Relaxed structures from a DFT study of Zr at the coincidence interface of Cu(111) with Ru(0001)

They can include metastable forms and reference structures, such as a clean host or a free molecule. Learned potentials proposed many of the starting structures, and made any amorphous part.

A periodic cell (Cu90Ru48Zr), relaxed in r2SCAN with the first 25 atoms held:
139
Lattice="8.8487 2.1895 0 -6.3205 6.5684 0 0 0 23.3596" pbc="T T T"
Ru 1.865 1.82 19.224
Ru -0.64 2.51 19.224
Ru 6.286 2.876 19.211
Ru 3.736 3.631 19.201
Ru 1.248 4.398 19.211
Ru -1.245 5.075 19.206
Ru 5.706 5.415 19.201
Ru -3.764 5.81 19.211
Ru 3.176 6.228 19.201
Ru -6.305 6.564 19.224
Ru 0.625 6.946 19.206
Ru -1.931 7.631 19.206
Cu 0.414 1.442 21.442
Cu 3.009 1.428 21.478
Cu 5.542 1.465 21.459
Cu 1.751 3.516 21.503
Cu -0.872 3.696 21.478
Cu 6.797 3.752 21.503
Cu 0.398 5.747 21.459
Cu -4.779 5.815 21.503
Cu -2.171 5.871 21.459
Cu 1.633 7.959 21.478
Cu 4.341 3.645 21.597
Cu -3.459 3.742 21.597
Cu 2.886 5.696 21.597
Cu 1.689 0.74 0.162
Cu -2.121 2.923 0.215
Cu 0.391 2.899 0.162
Cu 2.967 2.904 0.216
Cu 5.527 2.895 0.226
Cu 8.02 2.885 0.161
Cu -3.393 5.145 0.226
Cu -0.877 5.102 0.182
Cu 1.645 5.052 0.226
Cu -2.09 7.305 0.182
Cu 0.425 7.254 0.182
Cu 2.934 7.266 0.216
Cu 4.209 5.094 0.275
Cu -0.848 2.151 2.232
Cu 1.668 2.192 2.233
Cu 6.765 2.159 2.25
Cu -5.874 6.562 2.232
Cu -0.841 6.554 2.236
Cu 4.223 2.186 2.257
Cu -2.12 4.367 2.258
Cu 0.396 4.355 2.251
Cu 2.942 4.364 2.289
Cu 5.483 4.359 2.288
Cu 1.692 6.542 2.258
Cu -3.366 6.582 2.25
Cu 4.218 6.563 2.288
Cu 0.428 1.446 4.31
Cu 5.486 1.448 4.286
Cu 2.927 1.48 4.276
Cu -3.364 3.629 4.341
Cu -0.851 3.594 4.278
Cu 1.672 3.648 4.327
Cu 4.213 3.638 4.341
Cu 6.747 3.613 4.326
Cu -4.608 5.837 4.325
Cu -2.102 5.825 4.287
Cu 0.429 5.823 4.288
Cu 2.961 5.83 4.342
Cu 1.736 8.024 4.276
Cu -0.831 5.033 6.284
Cu -2.151 7.318 6.281
Cu 0.489 7.32 6.282
Cu 1.689 0.734 6.379
Cu -2.106 2.863 6.389
Cu 0.422 2.894 6.381
Cu 2.925 2.938 6.387
Cu 5.472 2.881 6.394
Cu 8.035 2.907 6.38
Cu -3.328 5.096 6.394
Cu 1.68 5.125 6.396
Cu 4.224 5.096 6.406
Cu 3.005 7.301 6.388
Cu 4.116 2.243 8.447
Cu 6.767 2.284 8.442
Cu 0.517 4.307 8.445
Cu -3.452 6.514 8.438
Zr -0.828 6.56 8.425
Cu 1.688 2.15 8.482
Cu -0.801 2.186 8.484
Cu -2.093 4.242 8.45
Cu 5.449 4.333 8.478
Cu 2.952 4.421 8.478
Cu 4.278 6.538 8.478
Cu -5.905 6.579 8.483
Cu 1.809 6.62 8.452
Cu 2.919 1.291 10.526
Cu 5.349 1.56 10.518
Cu -0.673 3.678 10.535
Cu -2.102 5.656 10.522
Cu 0.595 5.906 10.528
Cu 1.589 8.137 10.532
Cu 0.434 1.447 10.596
Cu -3.33 3.574 10.579
Cu 1.767 3.629 10.557
Cu 4.148 3.649 10.576
Cu 6.721 3.709 10.557
Cu -4.658 5.766 10.555
Cu 3.006 5.887 10.581
Ru 1.473 0.367 12.815
Ru 3.397 2.192 12.829
Ru 0.816 2.883 12.814
Ru 7.817 3.243 12.815
Ru -1.723 3.634 12.829
Ru 5.294 3.998 12.829
Ru 2.731 4.692 12.829
Ru 4.61 6.561 12.83
Ru 2.111 7.235 12.83
Ru 0.173 5.405 12.873
Ru -2.344 6.228 12.876
Ru -0.371 7.994 12.873
Ru 1.894 1.809 14.945
Ru -0.643 2.531 14.945
Ru 6.319 2.901 14.937
Ru 1.262 4.351 14.94
Ru -1.283 5.08 14.944
Ru -3.803 5.817 14.941
Ru 0.639 6.902 14.945
Ru -1.899 7.656 14.943
Ru 2.527 8.73 14.947
Ru 3.788 3.634 14.963
Ru 5.676 5.449 14.963
Ru 3.161 6.177 14.965
Ru 3.363 2.168 17.102
Ru 0.833 2.902 17.1
Ru 7.788 3.259 17.101
Ru -1.689 3.625 17.102
Ru 5.258 3.984 17.118
Ru 2.729 4.731 17.117
Ru 0.201 5.457 17.083
Ru -2.317 6.185 17.084
Ru 4.639 6.548 17.119
Ru -4.845 6.915 17.102
Ru 2.102 7.28 17.103
Ru -0.428 8.002 17.084

A slab (Cu91Ru48Zr), relaxed in r2SCAN with the first 25 atoms held:
140
Lattice="8.8487 2.1895 0 -6.3205 6.5684 0 0 0 34.05" pbc="T T F"
Ru 1.866 1.82 12.896
Ru -0.639 2.51 12.896
Ru 6.286 2.876 12.884
Ru 3.737 3.631 12.874
Ru 1.248 4.398 12.884
Ru -1.245 5.075 12.879
Ru 5.706 5.415 12.874
Ru -3.764 5.81 12.884
Ru 3.176 6.228 12.874
Ru -6.305 6.564 12.896
Ru 0.625 6.947 12.879
Ru -1.93 7.631 12.879
Cu 0.414 1.442 15.114
Cu 5.542 1.466 15.132
Cu 0.399 5.747 15.132
Cu -2.17 5.871 15.132
Cu 3.009 1.429 15.15
Cu 1.751 3.516 15.176
Cu -0.872 3.696 15.15
Cu 6.798 3.752 15.176
Cu -4.779 5.815 15.176
Cu 1.633 7.959 15.15
Cu 4.342 3.646 15.269
Cu -3.458 3.742 15.269
Cu 2.887 5.697 15.269
Zr 0.41 1.438 4.511
Ru 0.844 2.956 6.442
Ru 7.731 3.249 6.446
Ru -4.814 6.877 6.443
Ru 3.359 2.174 6.48
Ru -1.699 3.629 6.48
Ru 5.25 3.991 6.509
Ru 2.727 4.735 6.509
Ru 0.205 5.461 6.503
Ru -2.326 6.177 6.505
Ru 4.633 6.547 6.507
Ru 2.098 7.278 6.479
Ru -0.44 8.012 6.505
Ru 1.886 1.808 8.629
Ru -0.643 2.536 8.629
Ru 3.773 3.631 8.588
Ru -1.267 5.082 8.583
Ru 5.683 5.447 8.587
Ru 3.155 6.194 8.587
Ru 0.626 6.925 8.582
Ru -1.916 7.644 8.584
Ru 2.52 8.739 8.629
Ru 6.298 2.9 8.66
Ru 1.259 4.372 8.657
Ru -3.795 5.81 8.658
Ru 3.362 2.171 10.774
Ru 0.832 2.905 10.778
Ru 7.786 3.263 10.778
Ru -1.692 3.631 10.774
Ru 5.25 3.994 10.787
Ru 2.734 4.736 10.786
Ru 0.197 5.467 10.752
Ru -2.312 6.186 10.752
Ru 4.634 6.544 10.786
Ru -4.849 6.917 10.778
Ru 2.1 7.282 10.774
Ru -0.434 7.999 10.753
Cu 1.682 0.729 17.213
Cu 0.393 2.89 17.213
Cu 8.016 2.883 17.213
Cu -0.877 5.096 17.23
Cu 0.42 7.249 17.229
Cu -2.093 7.296 17.229
Cu -2.122 2.916 17.258
Cu 2.962 2.894 17.258
Cu 5.521 2.887 17.27
Cu 1.644 5.048 17.27
Cu -3.395 5.136 17.27
Cu 4.206 5.087 17.315
Cu 2.929 7.26 17.258
Cu 6.75 2.15 19.31
Cu -0.855 2.154 19.299
Cu 1.67 2.17 19.299
Cu 4.213 2.168 19.315
Cu 0.392 4.344 19.309
Cu 2.933 4.349 19.332
Cu 5.475 4.348 19.333
Cu -2.125 4.357 19.315
Cu -5.899 6.544 19.299
Cu -0.852 6.542 19.304
Cu 1.676 6.532 19.315
Cu -3.378 6.564 19.31
Cu 4.205 6.55 19.333
Cu 0.409 1.427 21.369
Cu 2.936 1.434 21.375
Cu 5.468 1.427 21.375
Cu -3.383 3.616 21.387
Cu -0.861 3.612 21.375
Cu 1.666 3.616 21.379
Cu 4.201 3.616 21.386
Cu 6.733 3.611 21.379
Cu -4.645 5.811 21.379
Cu -2.12 5.809 21.375
Cu 0.406 5.804 21.375
Cu 2.937 5.806 21.387
Cu 1.68 7.993 21.375
Cu 1.67 0.698 23.44
Cu -2.122 2.883 23.444
Cu 0.404 2.884 23.44
Cu 2.932 2.886 23.444
Cu 5.463 2.884 23.443
Cu 7.992 2.884 23.44
Cu -3.386 5.076 23.443
Cu -0.859 5.074 23.439
Cu 1.668 5.074 23.443
Cu 4.198 5.075 23.448
Cu -2.122 7.265 23.439
Cu 0.407 7.264 23.439
Cu 2.935 7.265 23.444
Cu -0.861 2.147 25.499
Cu 1.666 2.148 25.499
Cu 4.195 2.147 25.499
Cu 6.724 2.147 25.498
Cu -2.125 4.337 25.499
Cu 0.402 4.336 25.498
Cu 2.93 4.337 25.502
Cu 5.459 4.336 25.502
Cu -5.917 6.527 25.499
Cu -3.389 6.527 25.498
Cu -0.861 6.527 25.496
Cu 1.667 6.527 25.499
Cu 4.196 6.527 25.502
Cu 0.403 1.415 27.541
Cu 2.931 1.415 27.54
Cu 5.459 1.414 27.539
Cu -3.389 3.604 27.543
Cu -0.861 3.604 27.541
Cu 1.666 3.604 27.541
Cu 4.195 3.604 27.542
Cu 6.724 3.604 27.542
Cu -4.653 5.794 27.541
Cu -2.125 5.794 27.54
Cu 0.403 5.794 27.54
Cu 2.931 5.794 27.542
Cu 1.667 7.983 27.541

A slab (Cu90Ru48Zr), relaxed in r2SCAN with the first 25 atoms held:
139
Lattice="8.8487 2.1895 0 -6.3205 6.5684 0 0 0 34.05" pbc="T T F"
Ru 1.866 1.82 12.896
Ru -0.639 2.51 12.896
Ru 6.286 2.876 12.884
Ru 3.737 3.631 12.874
Ru 1.248 4.398 12.884
Ru -1.245 5.075 12.879
Ru 5.706 5.415 12.874
Ru -3.764 5.81 12.884
Ru 3.176 6.228 12.874
Ru -6.305 6.564 12.896
Ru 0.625 6.947 12.879
Ru -1.93 7.631 12.879
Cu 0.414 1.442 15.114
Cu 5.542 1.466 15.132
Cu 0.399 5.747 15.132
Cu -2.17 5.871 15.132
Cu 3.009 1.429 15.15
Cu 1.751 3.516 15.176
Cu -0.872 3.696 15.15
Cu 6.798 3.752 15.176
Cu -4.779 5.815 15.176
Cu 1.633 7.959 15.15
Cu 4.342 3.646 15.269
Cu -3.458 3.742 15.269
Cu 2.887 5.697 15.269
Ru 3.357 2.174 6.508
Ru 0.827 2.9 6.508
Ru 7.784 3.263 6.508
Ru -1.699 3.627 6.508
Ru 5.254 3.995 6.511
Ru 2.727 4.726 6.511
Ru 0.198 5.454 6.505
Ru -2.33 6.186 6.505
Ru 4.624 6.55 6.511
Ru -4.856 6.917 6.508
Ru 2.098 7.28 6.508
Ru -0.433 8.009 6.505
Ru 1.885 1.808 8.613
Ru -0.643 2.535 8.613
Ru 6.309 2.902 8.607
Ru 3.78 3.632 8.605
Ru 1.255 4.361 8.606
Ru -1.275 5.088 8.599
Ru 5.677 5.453 8.605
Ru -3.803 5.819 8.606
Ru 3.152 6.186 8.604
Ru 0.624 6.916 8.599
Ru -1.909 7.646 8.6
Ru 2.519 8.74 8.613
Ru 3.361 2.171 10.775
Ru 0.833 2.907 10.78
Ru 7.784 3.262 10.781
Ru -1.691 3.63 10.776
Ru 5.255 3.99 10.788
Ru 2.728 4.734 10.787
Ru 0.201 5.462 10.753
Ru -2.319 6.185 10.753
Ru 4.636 6.55 10.787
Ru -4.848 6.915 10.78
Ru 2.1 7.283 10.775
Ru -0.433 8.005 10.754
Cu 1.683 0.729 17.213
Cu 0.393 2.889 17.214
Cu 8.015 2.883 17.213
Cu -0.878 5.096 17.23
Cu 0.419 7.248 17.229
Cu -2.093 7.296 17.23
Cu -2.123 2.918 17.257
Cu 2.962 2.894 17.256
Cu 5.521 2.888 17.27
Cu 1.644 5.047 17.269
Cu -3.395 5.136 17.272
Cu 4.206 5.086 17.313
Cu 2.929 7.26 17.259
Cu 6.75 2.148 19.308
Cu -0.857 2.156 19.297
Cu 1.671 2.17 19.298
Cu 4.212 2.169 19.315
Cu 0.393 4.345 19.309
Cu 5.475 4.35 19.332
Cu -2.124 4.36 19.319
Cu 2.933 4.35 19.331
Cu -5.897 6.545 19.297
Cu -0.854 6.542 19.307
Cu 1.674 6.531 19.314
Cu 4.205 6.549 19.332
Cu -3.376 6.563 19.314
Cu 0.41 1.428 21.363
Cu 2.938 1.433 21.377
Cu 5.466 1.426 21.375
Cu -3.382 3.617 21.388
Cu -0.858 3.614 21.376
Cu 1.669 3.615 21.377
Cu 4.202 3.618 21.385
Cu 6.732 3.61 21.372
Cu -4.642 5.81 21.379
Cu -2.119 5.809 21.388
Cu 0.407 5.804 21.376
Cu 2.937 5.805 21.385
Cu 1.682 7.993 21.368
Cu 1.673 0.695 23.437
Cu -2.12 2.885 23.44
Cu 0.406 2.884 23.436
Cu 2.935 2.885 23.444
Cu 5.464 2.882 23.438
Cu 7.993 2.883 23.425
Cu 1.67 5.073 23.443
Cu 4.199 5.075 23.448
Cu 0.406 7.262 23.435
Cu 2.938 7.265 23.44
Cu -3.383 5.075 23.455
Cu -0.858 5.074 23.45
Cu -2.122 7.263 23.451
Cu -0.859 2.142 25.486
Cu 4.199 2.147 25.502
Cu 1.661 2.152 25.488
Cu 6.733 2.15 25.484
Cu 0.404 4.338 25.502
Cu 2.933 4.338 25.509
Cu 5.464 4.329 25.491
Cu -2.123 4.35 25.538
Cu -5.918 6.533 25.486
Cu -3.375 6.522 25.539
Cu -0.869 6.52 25.536
Cu 1.678 6.533 25.487
Cu 4.2 6.529 25.505
Cu 0.416 1.388 27.543
Cu 2.883 1.478 27.548
Cu 5.482 1.495 27.546
Cu -0.801 3.55 27.546
Cu 6.746 3.628 27.544
Cu 5.435 5.722 27.549
Cu -4.728 5.773 27.549
Cu 0.483 5.81 27.547
Cu 1.641 7.99 27.544
Cu 1.661 3.631 27.558
Cu 4.181 3.587 27.559
Cu 2.958 5.791 27.56
Zr -2.122 5.796 27.976

A slab (Cu90Ru48Zr), relaxed in r2SCAN with the first 25 atoms held:
139
Lattice="8.8487 2.1895 0 -6.3205 6.5684 0 0 0 34.05" pbc="T T F"
Ru 1.866 1.82 12.896
Ru -0.639 2.51 12.896
Ru 6.286 2.876 12.884
Ru 3.737 3.631 12.874
Ru 1.248 4.398 12.884
Ru -1.245 5.075 12.879
Ru 5.706 5.415 12.874
Ru -3.764 5.81 12.884
Ru 3.176 6.228 12.874
Ru -6.305 6.564 12.896
Ru 0.625 6.947 12.879
Ru -1.93 7.631 12.879
Cu 0.414 1.442 15.114
Cu 5.542 1.466 15.132
Cu 0.399 5.747 15.132
Cu -2.17 5.871 15.132
Cu 3.009 1.429 15.15
Cu 1.751 3.516 15.176
Cu -0.872 3.696 15.15
Cu 6.798 3.752 15.176
Cu -4.779 5.815 15.176
Cu 1.633 7.959 15.15
Cu 4.342 3.646 15.269
Cu -3.458 3.742 15.269
Cu 2.887 5.697 15.269
Ru 3.356 2.173 6.506
Ru 0.827 2.9 6.506
Ru 7.784 3.262 6.506
Ru -1.699 3.626 6.506
Ru 5.253 3.994 6.509
Ru 2.726 4.725 6.508
Ru 0.198 5.453 6.503
Ru -2.33 6.185 6.503
Ru 4.624 6.549 6.509
Ru -4.857 6.917 6.506
Ru 2.098 7.279 6.506
Ru -0.434 8.009 6.503
Ru 1.884 1.807 8.611
Ru -0.643 2.534 8.61
Ru 6.308 2.901 8.605
Ru 3.78 3.632 8.603
Ru 1.255 4.361 8.604
Ru -1.275 5.087 8.598
Ru 5.676 5.452 8.603
Ru -3.803 5.818 8.604
Ru 3.151 6.185 8.602
Ru 0.623 6.916 8.597
Ru -1.909 7.646 8.598
Ru 2.518 8.74 8.61
Ru 3.361 2.171 10.774
Ru 0.832 2.907 10.779
Ru 7.784 3.262 10.781
Ru -1.691 3.63 10.774
Ru 5.254 3.99 10.787
Ru 2.728 4.734 10.787
Ru 0.2 5.461 10.752
Ru -2.319 6.185 10.752
Ru 4.635 6.549 10.787
Ru -4.848 6.915 10.779
Ru 2.1 7.283 10.774
Ru -0.433 8.005 10.753
Cu 1.678 0.731 17.21
Cu 0.392 2.889 17.213
Cu 8.015 2.884 17.215
Cu -0.878 5.096 17.23
Cu 0.419 7.249 17.229
Cu -2.094 7.296 17.231
Cu -2.123 2.916 17.258
Cu 2.961 2.894 17.258
Cu 5.52 2.888 17.271
Cu 1.644 5.047 17.27
Cu -3.393 5.137 17.267
Cu 4.205 5.086 17.317
Cu 2.928 7.257 17.255
Cu -0.857 2.155 19.301
Cu 1.668 2.172 19.3
Cu 4.214 2.169 19.319
Cu 6.748 2.152 19.314
Cu 0.391 4.345 19.309
Cu 5.473 4.348 19.337
Cu -2.125 4.358 19.316
Cu 2.932 4.35 19.334
Cu -5.902 6.538 19.293
Cu -0.853 6.543 19.305
Cu 1.674 6.532 19.315
Cu -3.385 6.569 19.304
Cu 4.211 6.555 19.327
Cu 0.405 1.416 21.353
Cu 2.932 1.441 21.378
Cu 5.466 1.427 21.383
Cu -3.379 3.618 21.391
Cu -0.861 3.615 21.376
Cu 1.664 3.619 21.38
Cu 4.199 3.618 21.395
Cu 6.731 3.614 21.386
Cu -4.647 5.813 21.379
Cu -2.132 5.818 21.36
Cu 0.405 5.804 21.377
Cu 2.947 5.812 21.372
Cu 1.674 7.989 21.379
Cu 1.669 0.695 23.436
Cu 0.401 2.861 23.43
Cu 7.988 2.871 23.439
Cu -3.392 5.081 23.44
Cu -0.88 5.089 23.429
Cu 1.689 5.086 23.434
Cu 4.212 5.081 23.448
Cu -2.134 7.278 23.438
Cu 2.939 7.27 23.441
Cu -2.11 2.889 23.461
Cu 2.921 2.897 23.462
Cu 5.462 2.886 23.452
Cu 0.404 7.251 23.456
Cu -0.89 2.072 25.524
Cu 1.74 2.098 25.525
Cu 6.704 2.138 25.515
Cu 4.193 2.18 25.515
Cu -2.211 4.309 25.524
Cu 5.483 4.332 25.519
Cu 3.015 4.359 25.529
Cu -3.377 6.504 25.505
Cu 4.164 6.539 25.51
Cu -5.896 6.558 25.506
Cu -0.916 6.598 25.521
Cu 1.68 6.622 25.526
Zr 0.401 4.342 25.749
Cu -4.652 5.803 27.549
Cu 2.954 1.402 27.567
Cu 5.461 1.438 27.58
Cu 0.406 1.456 27.559
Cu -3.418 3.605 27.57
Cu 4.21 3.604 27.585
Cu 6.711 3.605 27.584
Cu -2.096 5.783 27.558
Cu 2.903 5.788 27.562
Cu 1.677 8.022 27.568
Cu -0.909 3.589 27.872
Cu 1.714 3.582 27.869
Cu 0.408 5.858 27.868

A slab (Cu90Ru48Zr), relaxed in r2SCAN with the first 25 atoms held:
139
Lattice="8.8487 2.1895 0 -6.3205 6.5684 0 0 0 34.05" pbc="T T F"
Ru 1.866 1.82 12.896
Ru -0.639 2.51 12.896
Ru 6.286 2.876 12.884
Ru 3.737 3.631 12.874
Ru 1.248 4.398 12.884
Ru -1.245 5.075 12.879
Ru 5.706 5.415 12.874
Ru -3.764 5.81 12.884
Ru 3.176 6.228 12.874
Ru -6.305 6.564 12.896
Ru 0.625 6.947 12.879
Ru -1.93 7.631 12.879
Cu 0.414 1.442 15.114
Cu 5.542 1.466 15.132
Cu 0.399 5.747 15.132
Cu -2.17 5.871 15.132
Cu 3.009 1.429 15.15
Cu 1.751 3.516 15.176
Cu -0.872 3.696 15.15
Cu 6.798 3.752 15.176
Cu -4.779 5.815 15.176
Cu 1.633 7.959 15.15
Cu 4.342 3.646 15.269
Cu -3.458 3.742 15.269
Cu 2.887 5.697 15.269
Zr -1.279 5.095 4.531
Ru -1.717 3.554 6.44
Ru 0.272 5.472 6.438
Ru -2.383 6.241 6.439
Ru 1.462 0.361 6.508
Ru 3.347 2.177 6.507
Ru 0.83 2.9 6.496
Ru 7.776 3.256 6.507
Ru 5.259 3.984 6.511
Ru 2.736 4.734 6.511
Ru 4.626 6.55 6.502
Ru 2.111 7.276 6.508
Ru -0.431 8.011 6.492
Ru 1.889 1.803 8.611
Ru -0.634 2.537 8.626
Ru 6.311 2.907 8.605
Ru 3.78 3.633 8.604
Ru 1.252 4.353 8.618
Ru -1.274 5.088 8.616
Ru 5.674 5.46 8.618
Ru -3.803 5.811 8.621
Ru 3.148 6.185 8.604
Ru 0.617 6.923 8.61
Ru -1.899 7.648 8.614
Ru 2.519 8.74 8.61
Ru 0.205 5.463 10.749
Ru 3.36 2.173 10.773
Ru 0.831 2.908 10.786
Ru 7.785 3.259 10.778
Ru -1.691 3.627 10.772
Ru 5.254 3.988 10.785
Ru 2.73 4.734 10.784
Ru -2.32 6.187 10.75
Ru 4.638 6.55 10.793
Ru -4.85 6.916 10.777
Ru 2.102 7.284 10.772
Ru -0.433 8.004 10.76
Cu 1.682 0.729 17.215
Cu 0.393 2.89 17.213
Cu 8.016 2.884 17.214
Cu -0.877 5.096 17.229
Cu 0.42 7.25 17.23
Cu -2.094 7.296 17.229
Cu -2.121 2.917 17.259
Cu 2.962 2.895 17.258
Cu 5.521 2.888 17.27
Cu 1.644 5.048 17.269
Cu -3.395 5.136 17.27
Cu 4.207 5.087 17.314
Cu 2.929 7.261 17.258
Cu -0.855 2.155 19.301
Cu 1.67 2.17 19.298
Cu 4.213 2.168 19.315
Cu 6.749 2.151 19.311
Cu 0.391 4.345 19.308
Cu 5.475 4.349 19.333
Cu -2.125 4.359 19.317
Cu 2.932 4.35 19.331
Cu -5.901 6.543 19.3
Cu -0.854 6.543 19.305
Cu 1.674 6.532 19.315
Cu -3.378 6.563 19.312
Cu 4.204 6.55 19.332
Cu 0.41 1.428 21.37
Cu 2.937 1.434 21.375
Cu 5.466 1.43 21.376
Cu -3.383 3.622 21.387
Cu -0.86 3.617 21.376
Cu 1.666 3.617 21.375
Cu 4.201 3.621 21.383
Cu 6.733 3.616 21.38
Cu -4.644 5.812 21.381
Cu -2.121 5.812 21.384
Cu 0.402 5.806 21.375
Cu 2.935 5.809 21.384
Cu 1.677 7.995 21.376
Cu 1.675 0.694 23.438
Cu -2.122 2.893 23.443
Cu 0.406 2.885 23.437
Cu 2.934 2.886 23.436
Cu 5.461 2.888 23.441
Cu 7.992 2.886 23.438
Cu 1.664 5.074 23.436
Cu 4.197 5.08 23.442
Cu -2.123 7.264 23.449
Cu 0.399 7.262 23.437
Cu 2.932 7.265 23.441
Cu -3.384 5.079 23.454
Cu -0.863 5.076 23.45
Cu -0.865 2.15 25.489
Cu 1.667 2.145 25.485
Cu 4.196 2.142 25.497
Cu 6.725 2.146 25.488
Cu 0.394 4.341 25.496
Cu 2.93 4.339 25.487
Cu 5.462 4.341 25.488
Cu -2.126 4.363 25.536
Cu -5.915 6.532 25.489
Cu -3.37 6.518 25.535
Cu -0.881 6.518 25.531
Cu 1.663 6.53 25.485
Cu 4.201 6.534 25.5
Cu 0.406 1.41 27.538
Cu 2.919 1.441 27.508
Cu 5.47 1.44 27.509
Cu -3.404 3.586 27.511
Cu -0.848 3.586 27.511
Cu 1.663 3.613 27.536
Cu 4.191 3.602 27.537
Cu 6.727 3.614 27.538
Cu -4.678 5.796 27.51
Cu 0.426 5.795 27.506
Cu 2.936 5.796 27.537
Cu 1.658 7.986 27.536
